Relaxed structures from a DFT study of an O vacancy near the interface of amorphous SiO2 on amorphous InGaZnO4 (model 2)

They can include metastable forms and reference structures, such as a clean host or a free molecule. Learned potentials proposed many of the starting structures, and made any amorphous part.

A periodic cell (Ga20In20O149Si35Zn20, charge +2), relaxed in r2SCAN:
244
Lattice="11 0 0 0 11 0 0 0 26.7144" pbc="T T T"
O 4.745 3.178 0.001
In 8.343 5.682 0.025
In 10.995 8.995 0.041
Zn 8.956 1.169 0.177
O 6.921 1.381 0.208
O 3.567 9.062 0.201
O 7.264 3.864 0.55
Zn 10.701 3.518 0.678
O 6.708 6.85 0.708
O 6.784 9.422 0.923
O 9.664 10.515 0.871
Zn 5.833 0.07 1.008
Ga 2.558 10.499 1.147
Zn 2.708 7.534 1.246
O 9.816 7.849 1.369
Zn 2.375 2.563 1.696
O 3.993 6.201 1.708
O 9.56 2.341 1.827
O 1.454 9.183 1.846
O 4.178 0.101 1.908
O 9.099 5.322 2.033
O 1.013 4.039 2.09
Zn 10.549 0.627 2.244
O 1.516 0.89 2.249
In 8.521 9.243 2.248
Zn 10.793 6.495 2.278
In 7.968 3.441 2.626
In 5.768 6.669 2.562
O 1.558 6.804 2.954
O 3.486 3.258 3.054
In 2.922 5.23 3.247
O 7.498 7.681 3.415
O 6.662 2.083 3.522
O 9.086 10.881 3.498
O 6.846 5.113 3.638
Ga 1.672 8.558 3.631
Ga 4.605 10.327 3.592
Ga 8.567 6.042 3.75
O 3.577 8.803 3.744
O 6.433 10.28 3.74
In 0.256 3.491 3.93
Zn 4.84 2.418 4.102
Zn 1.997 0.733 4.166
O 9.32 4.045 4.365
O 4.525 6.312 4.41
O 10.125 6.788 4.352
Ga 7.482 0.695 4.454
O 0.971 9.997 4.624
O 3.875 0.65 4.678
O 0.602 1.775 5.006
Zn 10.193 0.081 5.14
Zn 6.912 8.7 5.057
O 1.673 4.692 5.196
Ga 5.831 5.22 5.319
Ga 3.817 7.76 5.45
O 4.624 3.765 5.616
O 1.88 7.767 5.552
O 8.761 1.368 5.673
O 8.361 9.62 5.949
In 0.28 6.341 6.038
O 5.115 9.064 5.961
O 6.716 6.806 6.135
Ga 2.915 3.788 6.338
O 7.17 4.293 6.32
O 6.254 0.978 6.373
In 9.137 3.348 6.389
Ga 1.265 9.443 6.44
In 4.393 0.093 6.736
O 2.766 1.976 6.889
O 0.173 10.956 6.947
O 9.618 5.448 7.046
O 4.107 6.687 7.033
Ga 0.946 1.646 7.151
Zn 6.225 2.785 7.173
Ga 7.819 5.848 7.283
O 10.877 8.376 7.34
Zn 7.971 0.539 7.355
O 10.981 3.171 7.409
Ga 9.064 8.865 7.401
O 2.837 9.747 7.358
Zn 5.669 7.835 7.512
O 8.129 2.423 8.118
O 2.633 4.302 8.137
O 1.133 6.309 8.18
Ga 3.009 6.107 8.332
O 8.221 7.536 8.363
O 5.169 3.549 8.534
O 8.838 10.284 8.629
Zn 3.55 2.444 8.769
Zn 0.422 4.479 8.765
O 4.384 0.571 8.879
Zn 10.749 10.696 8.93
O 7.383 5.201 9.021
O 1.006 1.192 9.112
Ga 0.538 7.81 9.097
O 5.631 8.864 9.066
In 3.63 9.562 9.355
O 3.272 7.288 9.737
Ga 8.488 3.121 9.752
Ga 8.784 6.267 9.791
O 1.178 9.422 9.76
Ga 5.922 4.38 9.928
O 9.669 4.567 10.073
In 7.385 9.116 10.117
O 10.361 7.177 10.269
Ga 0.398 1.979 10.606
O 9.548 1.873 10.662
O 3.802 2.709 10.726
O 1.035 3.727 10.773
O 6.972 3.088 10.866
In 5.043 1.071 11.005
O 6.764 10.991 10.98
O 7.862 7.155 11.144
O 5.334 5.465 11.268
O 9.146 9.588 11.274
O 3.655 10.444 11.345
Ga 3.937 6.912 11.44
Ga 2.698 3.781 11.644
In 8.577 0.455 11.82
In 1.574 10.024 11.772
Zn 10.562 4.632 11.871
O 0.739 0.967 12.1
O 2.867 5.55 12.256
In 9.627 7.86 12.301
O 5.269 7.957 12.261
O 2.618 8.149 12.35
In 6.652 6.425 12.716
Zn 6.94 3.23 12.826
O 10.707 6.199 12.882
O 5.628 1.98 13.215
Zn 1.402 6.901 13.15
O 0.203 9.04 13.249
In 4.137 9.393 13.296
O 2.482 3.24 13.375
O 7.992 4.707 13.379
O 10.292 3.481 13.577
O 8.753 0.838 13.772
O 8.164 7.426 13.847
In 0.823 2.009 13.924
O 2.258 10.468 13.889
O 5.463 10.576 14.208
In 3.305 4.903 14.3
O 5.175 5.998 14.357
Si 9.132 4.19 14.502
Si 0.927 9.797 14.505
Si 5.373 1.113 14.609
Si 9.272 0.015 15.04
O 10.934 0.022 14.959
O 2.038 6.371 15.104
O 3.905 1.517 15.192
O 8.721 9.523 15.155
O 8.255 3.127 15.343
Si 8.03 8.086 15.313
O 3.878 8.13 15.382
Si 5.161 7.097 15.583
O 6.433 8.051 15.634
O 9.712 5.179 15.658
O 1.261 8.803 15.722
O 6.39 1.477 15.825
O 1.458 2.501 15.761
Si 2.389 7.682 16.009
Si 2.982 2.371 16.178
O 3.715 3.932 16.198
O 8.908 0.791 16.388
Si 7.817 1.975 16.385
O 8.734 7.356 16.554
O 4.892 6.206 16.895
Si 9.271 5.917 17.054
Si 4.499 4.733 17.441
O 2.56 7.557 17.586
O 3.04 1.877 17.69
O 5.797 3.927 17.849
O 8.1 5.118 17.83
O 7.852 2.486 17.908
O 10.444 6.174 18.132
O 0.654 0.757 18.456
Si 7.29 3.881 18.479
O 3.518 4.83 18.685
Si 1.924 1.736 18.846
Si 2.527 7.917 19.176
O 1.332 3.168 19.291
O 9.783 9.764 19.3
O 2.931 9.451 19.456
Si 10.782 0.022 19.624
Si 10.78 6.538 19.692
O 1.064 7.512 19.694
O 2.81 1.062 20.023
O 3.581 7.039 20.01
O 7.286 3.884 20.084
Si 3.715 5.449 20.186
O 9.874 1.115 20.425
O 9.634 7.409 20.449
O 0.054 5.14 20.482
Si 9.226 8.966 20.647
Si 2.499 10.57 20.56
Si 1.183 3.986 20.682
O 0.902 10.458 20.666
O 5.178 5.221 20.759
O 7.64 9.025 21.024
O 2.57 4.745 21.071
Si 6.448 4.446 21.361
O 0.911 2.864 21.816
Si 9.351 0.562 21.867
O 9.772 9.946 21.884
O 7.73 0.517 21.979
O 3.151 10.424 22.003
O 7.352 5.463 22.2
O 5.871 3.249 22.28
Si 7.2 9.986 22.287
O 5.612 9.848 22.392
O 10.016 1.479 23.019
Si 4.352 10.6 23.046
Si 0.434 2.247 23.221
O 4.806 1.111 23.364
O 9.614 4.956 23.421
O 8.808 7.37 23.367
Si 8.246 5.846 23.488
Si 5.287 2.618 23.627
O 7.819 9.69 23.77
O 1.374 1.206 24.072
O 3.947 3.372 24.217
O 0.477 3.465 24.274
O 0.925 6.005 24.322
Si 8.877 8.624 24.388
O 3.854 9.94 24.431
Si 10.771 4.878 24.521
O 6.429 2.749 24.789
O 10.326 9.121 24.823
O 7.5 5.582 24.871
O 3.203 7.363 24.858
Si 2.047 6.372 25.424
Si 4.006 8.671 25.403
O 5.588 8.323 25.453
Si 1.195 1.275 25.693
Si 3.461 3.532 25.743
O 8.191 8.119 25.812
O 2.746 4.963 25.955
O 10.224 4.888 26.075
O 10.776 1.831 26.248
O 2.373 2.369 26.307
O 1.533 10.829 26.343
Si 6.338 2.847 26.407
Si 6.752 8.213 26.536
O 1.307 7.137 26.649

A periodic cell (Ga20In20O149Si35Zn20), relaxed in r2SCAN:
244
Lattice="11 0 0 0 11 0 0 0 26.7144" pbc="T T T"
In 8.38 5.764 0.091
In 10.984 9.021 0.075
O 3.509 9.063 0.133
Zn 9.012 1.145 0.238
O 6.969 1.431 0.163
O 7.235 3.93 0.534
Zn 10.708 3.505 0.624
O 6.694 6.9 0.735
O 6.784 9.472 0.914
Zn 5.879 0.157 0.997
O 9.733 10.535 1.004
Ga 2.53 10.516 1.108
Zn 2.66 7.565 1.237
O 9.721 7.801 1.306
Zn 2.335 2.545 1.728
O 3.943 6.24 1.702
O 4.21 0.04 1.81
O 9.523 2.394 1.8
O 1.44 9.164 1.822
O 0.999 4.064 2.03
O 9.055 5.314 2.098
O 1.603 0.842 2.167
In 8.475 9.222 2.271
Zn 10.688 6.543 2.363
Zn 10.541 0.72 2.46
In 7.873 3.421 2.59
In 5.71 6.655 2.59
O 3.512 3.319 2.974
O 1.469 6.822 2.952
In 2.82 5.238 3.198
O 6.578 1.997 3.387
O 7.452 7.63 3.457
Ga 4.539 10.254 3.479
O 6.73 5.058 3.642
Ga 1.612 8.572 3.649
O 8.913 10.813 3.551
O 3.514 8.745 3.728
In 0.041 3.595 3.809
Ga 8.473 5.968 3.842
O 6.34 10.18 3.763
Zn 4.788 2.389 4.033
Zn 1.893 0.801 4.253
O 0.151 1.625 4.28
O 9.123 4.051 4.41
O 4.417 6.249 4.43
O 10.049 6.72 4.428
O 3.824 0.617 4.508
Ga 7.334 0.658 4.453
O 0.9 9.991 4.633
O 1.516 4.628 5.101
Zn 6.866 8.671 5.109
Zn 10.057 0.068 5.162
Ga 5.716 5.136 5.329
Ga 3.699 7.702 5.471
O 4.537 3.644 5.618
O 1.775 7.755 5.566
O 8.614 1.333 5.672
O 5.009 9.001 5.976
In 0.214 6.32 6.136
O 6.639 6.718 6.128
O 8.288 9.547 6.098
O 6.155 0.93 6.221
Ga 2.738 3.621 6.166
O 2.365 1.798 6.354
In 9.019 3.239 6.431
O 7.026 4.214 6.399
In 4.27 0.061 6.525
Ga 1.064 9.453 6.482
O 10.96 10.946 6.935
O 9.534 5.295 7.121
O 3.972 6.656 7.061
Zn 6.119 2.664 7.211
Zn 7.846 0.38 7.309
Ga 7.722 5.772 7.335
O 2.671 9.839 7.295
Ga 0.845 1.465 7.421
O 10.825 8.289 7.439
O 10.857 3.008 7.457
Zn 5.582 7.753 7.486
Ga 9.004 8.809 7.585
O 2.719 4.115 7.946
O 7.992 2.267 8.148
O 1.054 6.117 8.219
Ga 2.975 5.948 8.412
O 8.159 7.372 8.371
O 4.407 0.61 8.596
Zn 0.043 4.476 8.74
Zn 3.261 2.415 8.834
O 8.351 10.11 8.78
O 5.298 3.105 8.886
O 1.576 1.378 9.112
O 7.109 5.207 9.083
O 5.409 8.719 9.06
Ga 0.603 7.762 9.237
In 3.551 9.714 9.188
Ga 5.283 4.882 9.459
O 2.671 7.587 9.606
Ga 8.53 2.754 9.821
Ga 8.634 6.173 9.854
O 0.528 9.53 9.981
Zn 9.822 10.537 9.997
O 9.846 1.492 10.234
O 9.444 4.41 10.151
O 10.254 7.082 10.268
In 5.325 1.461 10.382
In 6.97 8.976 10.367
Ga 0.595 1.984 10.524
O 3.625 2.592 10.798
O 0.968 3.812 10.769
O 7.272 2.311 11.129
O 3.44 10.51 11.076
O 7.808 7.104 11.235
Ga 3.619 7.228 11.24
O 6.097 10.728 11.287
O 8.7 9.74 11.507
Ga 2.692 3.894 11.59
In 1.505 10.129 11.741
Zn 10.528 4.687 11.93
O 5.252 7.936 11.865
O 2.894 5.711 12.009
O 0.902 1.131 12.102
In 9.627 7.967 12.304
In 7.679 0.486 12.397
O 2.623 8.284 12.413
O 5.434 4.778 12.485
Zn 6.782 3.457 12.781
In 4.319 9.705 12.841
O 10.75 6.316 12.881
In 6.67 6.456 12.874
Zn 1.485 6.891 13.246
O 0.206 9.196 13.248
O 2.587 3.516 13.374
O 6.251 1.78 13.506
O 8.128 4.778 13.466
O 10.347 3.468 13.604
O 9.052 0.713 13.821
O 2.419 10.53 13.811
In 1.006 2.151 13.886
O 8.122 7.691 13.897
In 3.859 5.068 13.998
O 5.56 10.46 14.258
O 5.371 6.498 14.534
Si 1.11 9.856 14.464
Si 9.175 4.122 14.553
Si 5.627 0.985 14.784
O 2.43 6.449 14.973
O 0.217 0.086 15.069
Si 9.573 0.035 15.159
O 4.187 1.615 15.198
O 8.236 3.08 15.385
Si 8.176 8.198 15.439
O 9.023 9.555 15.425
O 1.39 8.772 15.619
O 1.681 2.554 15.718
O 9.851 5.016 15.749
O 4.032 8.384 15.775
Si 5.336 7.424 15.865
Si 2.554 7.717 15.998
O 6.653 8.322 15.999
O 6.613 1.151 16.075
Si 3.213 2.522 16.106
O 3.965 4.068 16.09
O 9.231 0.899 16.47
Si 7.984 1.914 16.48
O 8.903 7.253 16.508
Si 9.421 5.849 17.078
O 5.123 6.33 17.052
Si 4.676 4.818 17.4
O 3.207 2.039 17.64
O 2.449 7.447 17.581
O 5.943 3.955 17.834
O 8.262 5.11 17.931
O 7.985 2.475 17.992
O 10.594 6.164 18.149
O 0.784 0.804 18.371
Si 7.407 3.878 18.517
O 3.644 4.824 18.622
Si 2.06 1.795 18.746
Si 2.559 7.9 19.133
O 9.899 9.792 19.23
O 1.415 3.184 19.263
O 2.972 9.446 19.365
Si 10.887 0.075 19.527
Si 10.866 6.543 19.709
O 1.142 7.522 19.795
O 2.944 1.069 19.901
O 3.665 7.055 19.938
O 7.358 3.883 20.129
Si 3.802 5.465 20.11
O 9.953 1.153 20.325
O 9.696 7.435 20.413
O 0.12 5.14 20.507
Si 2.589 10.595 20.456
Si 9.318 9.005 20.575
O 0.992 10.535 20.596
Si 1.272 3.999 20.652
O 5.252 5.258 20.722
O 7.727 9.067 20.946
O 2.658 4.771 21.007
Si 6.479 4.457 21.367
Si 9.423 0.602 21.766
O 1.027 2.88 21.797
O 9.854 9.992 21.809
O 7.8 0.552 21.878
O 3.239 10.45 21.902
O 5.851 3.256 22.249
Si 7.274 10.025 22.209
O 7.333 5.472 22.258
O 5.686 9.879 22.318
O 10.062 1.526 22.922
Si 4.409 10.597 22.983
Si 0.481 2.271 23.181
O 4.854 1.101 23.36
O 9.606 4.975 23.416
O 8.81 7.396 23.375
Si 8.249 5.873 23.524
Si 5.291 2.626 23.607
O 7.878 9.745 23.698
O 1.389 1.218 24.038
O 3.938 3.356 24.19
O 0.474 3.479 24.241
O 0.925 6.008 24.295
O 3.873 9.899 24.331
Si 8.876 8.662 24.384
Si 10.767 4.889 24.51
O 6.443 2.8 24.751
O 3.207 7.345 24.812
O 10.317 9.151 24.848
O 7.538 5.631 24.927
Si 2.046 6.374 25.403
Si 3.988 8.666 25.359
O 5.572 8.337 25.451
Si 1.194 1.268 25.662
Si 3.453 3.52 25.722
O 8.152 8.191 25.791
O 2.747 4.958 25.924
O 10.221 4.902 26.061
O 10.772 1.829 26.202
O 2.367 2.363 26.268
O 1.519 10.809 26.273
Si 6.357 2.891 26.372
Si 6.728 8.25 26.545
O 1.295 7.145 26.61
O 4.752 3.171 26.674

A periodic cell (Ga20In20O149Si35Zn20, charge +1, net moment 1 μB), relaxed in r2SCAN:
244
Lattice="11 0 0 0 11 0 0 0 26.7144" pbc="T T T"
In 8.402 5.773 0.074
In 0.002 9.034 0.05
Zn 9.032 1.161 0.224
O 6.991 1.445 0.173
O 3.539 9.049 0.155
O 7.26 3.944 0.541
Zn 10.742 3.516 0.611
O 6.717 6.901 0.735
O 6.799 9.474 0.906
Zn 5.89 0.155 0.966
O 9.75 10.546 0.983
Ga 2.555 10.508 1.094
Zn 2.675 7.554 1.233
O 9.753 7.814 1.291
Zn 2.38 2.551 1.701
O 3.962 6.234 1.704
O 4.228 0.055 1.805
O 9.565 2.406 1.806
O 1.462 9.166 1.822
O 1.041 4.074 2.017
O 1.62 0.85 2.137
O 9.092 5.331 2.083
In 8.506 9.232 2.247
Zn 10.729 6.549 2.322
Zn 10.566 0.722 2.435
In 7.911 3.438 2.582
In 5.731 6.669 2.579
O 3.516 3.301 3.007
O 1.493 6.816 2.969
In 2.853 5.233 3.2
O 6.613 2.023 3.391
O 7.473 7.654 3.442
Ga 4.567 10.271 3.472
O 8.96 10.818 3.537
O 6.769 5.077 3.629
Ga 1.646 8.575 3.639
O 3.551 8.755 3.727
In 0.089 3.587 3.788
Ga 8.505 5.999 3.808
O 6.366 10.203 3.761
Zn 4.824 2.393 4.045
Zn 1.931 0.781 4.173
O 0.218 1.632 4.301
Ga 7.382 0.669 4.415
O 9.181 4.071 4.396
O 4.447 6.255 4.434
O 10.062 6.767 4.414
O 3.836 0.623 4.511
O 0.94 9.994 4.63
O 1.563 4.628 5.125
Zn 6.887 8.692 5.091
Zn 10.111 0.09 5.151
Ga 5.761 5.147 5.311
Ga 3.742 7.719 5.464
O 8.644 1.331 5.647
O 4.592 3.658 5.637
O 1.819 7.768 5.572
O 5.041 9.018 5.989
In 0.253 6.326 6.068
O 6.673 6.736 6.104
O 8.295 9.586 6.093
O 6.162 0.969 6.234
Ga 2.801 3.644 6.2
In 9.06 3.231 6.392
O 7.082 4.228 6.371
In 4.281 0.094 6.538
O 2.495 1.824 6.473
Ga 1.112 9.466 6.478
O 0.018 10.964 6.934
O 9.591 5.294 7.103
O 4.006 6.678 7.073
Zn 6.145 2.712 7.207
Zn 7.845 0.392 7.275
Ga 7.78 5.794 7.277
O 2.708 9.83 7.33
Ga 0.914 1.469 7.439
O 10.912 3.003 7.419
O 10.86 8.319 7.435
Zn 5.629 7.752 7.477
Ga 9.046 8.837 7.548
O 2.825 4.16 7.997
O 8.036 2.273 8.118
O 1.041 6.13 8.163
Ga 2.928 5.988 8.344
O 8.216 7.394 8.329
O 4.472 0.569 8.633
Zn 10.967 4.512 8.639
O 8.39 10.122 8.775
Zn 3.33 2.428 8.858
O 5.374 3.084 8.945
O 7.222 5.219 9.013
O 1.662 1.381 9.128
O 5.435 8.648 9.095
Ga 0.603 7.753 9.207
In 3.606 9.677 9.204
O 2.718 7.452 9.66
Ga 8.622 2.694 9.786
Ga 5.637 4.698 9.809
Ga 8.677 6.175 9.814
O 0.565 9.484 10.014
Zn 9.882 10.545 9.984
O 9.963 1.477 10.143
O 9.497 4.381 10.134
O 10.294 7.039 10.255
In 7.072 9.013 10.27
In 5.387 1.392 10.382
Ga 0.679 1.976 10.533
O 3.704 2.534 10.849
O 1.05 3.786 10.839
O 7.375 2.172 11.084
O 3.441 10.422 11.107
O 7.825 7.156 11.153
Ga 3.608 7.171 11.333
O 6.103 10.645 11.3
O 8.766 9.765 11.509
Ga 2.757 3.813 11.649
O 5.912 4.783 11.636
In 1.512 10.091 11.784
Zn 10.595 4.682 11.89
O 5.224 7.897 11.957
O 0.883 1.085 12.119
O 3.161 5.57 12.114
In 9.602 7.95 12.247
In 7.628 0.412 12.456
O 2.589 8.219 12.461
Zn 6.902 3.428 12.617
In 6.648 6.431 12.759
O 10.709 6.301 12.864
In 4.341 9.671 12.874
O 2.523 3.44 13.427
Zn 1.282 7.128 13.391
O 0.245 9.08 13.364
O 6.181 1.882 13.463
O 8.034 4.775 13.497
O 10.302 3.505 13.584
O 9.017 0.775 13.828
O 8.122 7.612 13.817
O 2.411 10.509 13.838
In 0.88 2.122 13.903
In 3.426 5.09 14.241
O 5.622 10.532 14.203
O 5.251 6.205 14.401
Si 1.107 9.883 14.535
Si 9.136 4.149 14.55
Si 5.602 1.061 14.75
O 0.143 0.093 15.048
O 2.132 6.493 15.123
Si 9.495 0.028 15.15
O 4.128 1.585 15.191
Si 8.132 8.145 15.347
O 8.891 9.556 15.305
O 8.275 3.073 15.403
O 4 8.237 15.572
O 1.605 2.492 15.731
O 9.81 5.074 15.72
Si 5.273 7.231 15.696
O 6.568 8.15 15.789
O 1.412 8.911 15.78
O 6.566 1.231 16.05
Si 3.134 2.436 16.127
O 3.839 4.011 16.15
Si 2.512 7.774 16.079
O 9.151 0.837 16.491
Si 7.963 1.925 16.491
O 8.874 7.303 16.487
O 5.054 6.238 16.95
Si 9.367 5.884 17.064
Si 4.613 4.76 17.432
O 3.155 1.951 17.653
O 2.576 7.533 17.651
O 5.886 3.912 17.86
O 8.175 5.14 17.866
O 7.977 2.497 17.995
O 10.53 6.178 18.147
O 0.744 0.779 18.408
Si 7.374 3.894 18.51
O 3.603 4.854 18.659
Si 2.014 1.771 18.782
Si 2.568 7.927 19.226
O 1.391 3.186 19.252
O 9.87 9.775 19.261
O 2.985 9.462 19.48
Si 10.851 0.057 19.571
Si 10.835 6.548 19.708
O 1.109 7.535 19.766
O 2.896 1.089 19.96
O 3.627 7.046 20.048
O 7.365 3.923 20.117
Si 3.773 5.452 20.168
O 9.915 1.139 20.356
O 9.67 7.424 20.433
O 0.108 5.144 20.489
Si 2.556 10.622 20.54
Si 9.282 8.991 20.605
O 0.959 10.529 20.644
Si 1.24 3.986 20.653
O 5.233 5.231 20.742
O 2.631 4.733 21.042
O 7.69 9.055 20.965
Si 6.49 4.465 21.374
Si 9.387 0.591 21.8
O 0.966 2.858 21.779
O 9.816 9.978 21.838
O 7.765 0.543 21.902
O 3.191 10.511 21.992
Si 7.235 10.016 22.225
O 5.897 3.247 22.254
O 7.337 5.495 22.251
O 5.644 9.878 22.322
O 10.035 1.51 22.956
Si 4.404 10.621 23.029
Si 0.458 2.261 23.183
O 4.889 1.111 23.4
O 9.616 4.986 23.405
O 8.826 7.408 23.369
Si 8.261 5.887 23.516
Si 5.329 2.638 23.619
O 7.837 9.732 23.714
O 1.388 1.218 24.03
O 3.975 3.379 24.187
O 0.477 3.481 24.231
O 0.939 6.011 24.288
Si 8.876 8.673 24.379
O 3.891 9.924 24.385
Si 10.778 4.895 24.498
O 6.477 2.822 24.763
O 3.215 7.355 24.813
O 10.313 9.185 24.833
O 7.55 5.64 24.918
Si 2.057 6.376 25.398
O 5.589 8.321 25.449
Si 4.007 8.662 25.373
Si 1.217 1.267 25.655
Si 3.477 3.531 25.715
O 8.174 8.184 25.793
O 2.758 4.962 25.922
O 10.238 4.907 26.052
O 10.801 1.834 26.207
O 2.397 2.362 26.255
O 1.543 10.805 26.262
Si 6.378 2.906 26.381
Si 6.747 8.248 26.54
O 1.306 7.146 26.609
O 4.771 3.184 26.679

A periodic cell (Ga20In20O149Si35Zn20, charge +2), relaxed in r2SCAN:
244
Lattice="11 0 0 0 11 0 0 0 26.7144" pbc="T T T"
In 8.376 5.753 0.045
In 10.994 9.055 0.043
Zn 9.01 1.183 0.221
O 6.97 1.44 0.209
O 3.556 9.067 0.175
O 7.254 3.934 0.539
Zn 10.736 3.533 0.595
O 6.716 6.897 0.723
O 6.799 9.471 0.908
Zn 5.868 0.134 0.989
O 9.731 10.57 0.974
Ga 2.554 10.52 1.091
Zn 2.67 7.567 1.226
O 9.765 7.854 1.303
Zn 2.382 2.576 1.67
O 3.953 6.24 1.689
O 4.202 0.096 1.837
O 9.573 2.431 1.823
O 1.457 9.183 1.815
O 1.047 4.108 1.986
O 1.591 0.876 2.116
O 9.091 5.353 2.06
In 8.514 9.257 2.25
Zn 10.743 6.559 2.28
Zn 10.558 0.736 2.409
In 7.907 3.46 2.59
In 5.722 6.695 2.555
O 3.485 3.296 3.022
O 1.491 6.829 2.984
In 2.864 5.246 3.194
O 6.614 2.066 3.449
O 7.452 7.693 3.428
Ga 4.544 10.322 3.512
O 6.775 5.113 3.611
Ga 1.638 8.599 3.622
O 8.985 10.842 3.554
In 0.096 3.617 3.749
O 3.542 8.79 3.724
O 6.351 10.254 3.748
Ga 8.5 6.043 3.771
Zn 1.939 0.792 4.101
Zn 4.808 2.42 4.073
Ga 7.399 0.681 4.422
O 0.276 1.695 4.352
O 9.207 4.111 4.387
O 4.467 6.304 4.408
O 10.037 6.842 4.377
O 3.804 0.651 4.581
O 0.951 10.026 4.616
O 1.553 4.671 5.136
Zn 6.83 8.72 5.052
Zn 10.161 0.193 5.151
Ga 5.779 5.195 5.298
Ga 3.742 7.748 5.44
O 4.567 3.749 5.613
O 1.818 7.805 5.576
O 8.642 1.352 5.664
In 0.244 6.378 5.995
O 5.017 9.05 5.996
O 6.703 6.762 6.111
O 8.142 9.668 6.112
Ga 2.809 3.749 6.247
O 6.128 0.993 6.28
O 7.129 4.26 6.319
In 9.086 3.258 6.373
Ga 1.144 9.512 6.46
In 4.258 0.12 6.631
O 2.63 1.928 6.685
O 0.1 0.031 6.919
O 4.025 6.68 7.032
Zn 6.134 2.761 7.138
O 9.648 5.343 7.088
Zn 7.811 0.45 7.309
Ga 7.806 5.793 7.275
O 10.769 8.409 7.324
Zn 5.64 7.757 7.449
O 2.71 9.781 7.421
Ga 0.972 1.515 7.487
O 10.897 2.997 7.455
Ga 8.972 8.882 7.477
O 2.543 4.315 8.034
O 8.032 2.319 8.11
O 1.038 6.381 8.202
Ga 2.896 6.116 8.312
O 8.24 7.422 8.351
Zn 0.135 4.578 8.534
O 5.113 3.417 8.583
O 4.42 0.505 8.758
Zn 3.361 2.534 8.794
O 8.498 10.15 8.785
O 7.319 5.168 9.007
Ga 0.365 7.908 9.086
O 5.571 8.649 9.08
O 1.669 1.475 9.212
In 3.692 9.505 9.268
Ga 8.604 2.839 9.745
Ga 8.727 6.153 9.801
O 3.184 7.287 9.752
Ga 5.943 4.271 9.935
O 0.606 9.549 9.963
O 9.644 4.431 10.082
Zn 9.851 10.622 10.104
In 7.238 8.974 10.177
O 9.82 1.558 10.347
O 10.293 7.105 10.286
Ga 0.598 1.967 10.579
In 4.962 1.063 10.71
O 3.955 2.82 10.804
O 7.064 2.977 10.841
O 1.083 3.716 10.973
O 6.484 10.802 11.07
O 7.874 7.086 11.173
O 5.388 5.441 11.261
O 3.638 10.397 11.254
Ga 3.982 6.896 11.404
O 8.826 9.642 11.588
Ga 2.764 3.782 11.731
In 1.607 10.004 11.745
Zn 10.601 4.643 11.866
O 0.939 0.989 12.108
O 5.345 7.973 12.222
O 2.951 5.557 12.321
In 9.668 7.839 12.288
O 2.672 8.124 12.35
Zn 7.162 3.192 12.747
In 6.689 6.379 12.739
In 7.497 10.829 12.796
O 10.748 6.197 12.912
Zn 1.469 6.854 13.151
O 0.258 9.042 13.247
In 4.181 9.387 13.24
O 6.043 1.862 13.4
O 8.074 4.718 13.425
O 2.674 3.21 13.468
O 10.345 3.458 13.623
O 8.905 0.785 13.839
In 0.915 2.038 13.889
O 8.165 7.526 13.854
O 2.391 10.408 13.899
O 5.73 10.509 14.142
In 3.433 4.911 14.345
O 5.287 6.025 14.384
Si 9.19 4.158 14.549
Si 1.037 9.757 14.493
Si 5.601 1.052 14.746
O 0.084 10.981 15.005
Si 9.449 0.024 15.146
O 2.141 6.343 15.134
O 8.717 9.592 15.242
O 4.11 1.388 15.259
O 8.278 3.098 15.377
O 3.973 8.131 15.404
Si 8.103 8.106 15.36
Si 5.25 7.097 15.633
O 1.601 2.365 15.742
O 9.784 5.132 15.704
O 1.341 8.757 15.71
O 6.523 8.045 15.754
O 6.597 1.261 16.005
Si 2.48 7.662 16.027
Si 3.12 2.286 16.174
O 3.856 3.848 16.191
O 9.169 0.855 16.482
Si 7.989 1.955 16.483
O 8.886 7.364 16.535
O 4.951 6.156 16.901
Si 9.357 5.915 17.076
Si 4.588 4.676 17.454
O 2.64 7.562 17.603
O 3.136 1.84 17.702
O 8.146 5.167 17.843
O 5.894 3.892 17.882
O 8.008 2.526 17.978
O 10.527 6.162 18.149
O 0.72 0.739 18.433
Si 7.387 3.909 18.522
O 3.574 4.79 18.667
Si 1.983 1.723 18.834
Si 2.593 7.915 19.196
O 1.384 3.16 19.259
O 9.825 9.754 19.273
O 3.005 9.444 19.483
Si 10.831 0.011 19.596
Si 10.846 6.54 19.711
O 1.127 7.516 19.707
O 2.848 1.06 20.031
O 3.639 7.01 20.006
O 7.394 3.93 20.122
Si 3.766 5.419 20.169
O 9.921 1.114 20.379
O 9.689 7.411 20.448
O 0.114 5.135 20.483
Si 9.264 8.968 20.631
O 0.941 10.437 20.64
Si 2.537 10.569 20.57
Si 1.232 3.968 20.66
O 5.234 5.193 20.715
O 7.674 9.021 20.99
O 2.625 4.714 21.052
Si 6.502 4.469 21.377
Si 9.371 0.576 21.819
O 0.942 2.845 21.782
O 7.748 0.525 21.896
O 9.8 9.963 21.856
O 3.16 10.444 22.023
O 7.337 5.531 22.223
Si 7.215 10.002 22.236
O 5.929 3.257 22.27
O 5.625 9.866 22.328
O 10.011 1.505 22.971
Si 4.389 10.616 23.036
Si 0.434 2.26 23.191
O 4.862 1.122 23.351
O 9.613 4.999 23.387
O 8.832 7.421 23.366
Si 8.258 5.902 23.498
Si 5.327 2.634 23.616
O 7.818 9.733 23.728
O 1.371 1.221 24.032
O 3.979 3.386 24.182
O 0.463 3.489 24.227
O 0.934 6.024 24.283
Si 8.873 8.683 24.381
O 3.903 9.958 24.421
Si 10.771 4.908 24.485
O 6.464 2.782 24.777
O 3.203 7.383 24.823
O 10.306 9.211 24.83
O 7.531 5.637 24.888
Si 2.049 6.391 25.396
O 5.589 8.322 25.45
Si 4.011 8.679 25.387
Si 1.206 1.276 25.656
Si 3.472 3.544 25.706
O 8.18 8.175 25.794
O 2.755 4.975 25.91
O 10.225 4.92 26.037
O 10.791 1.844 26.212
O 2.387 2.375 26.249
O 1.537 10.814 26.264
Si 6.36 2.892 26.393
Si 6.751 8.249 26.537
O 1.295 7.154 26.612
O 4.757 3.194 26.683
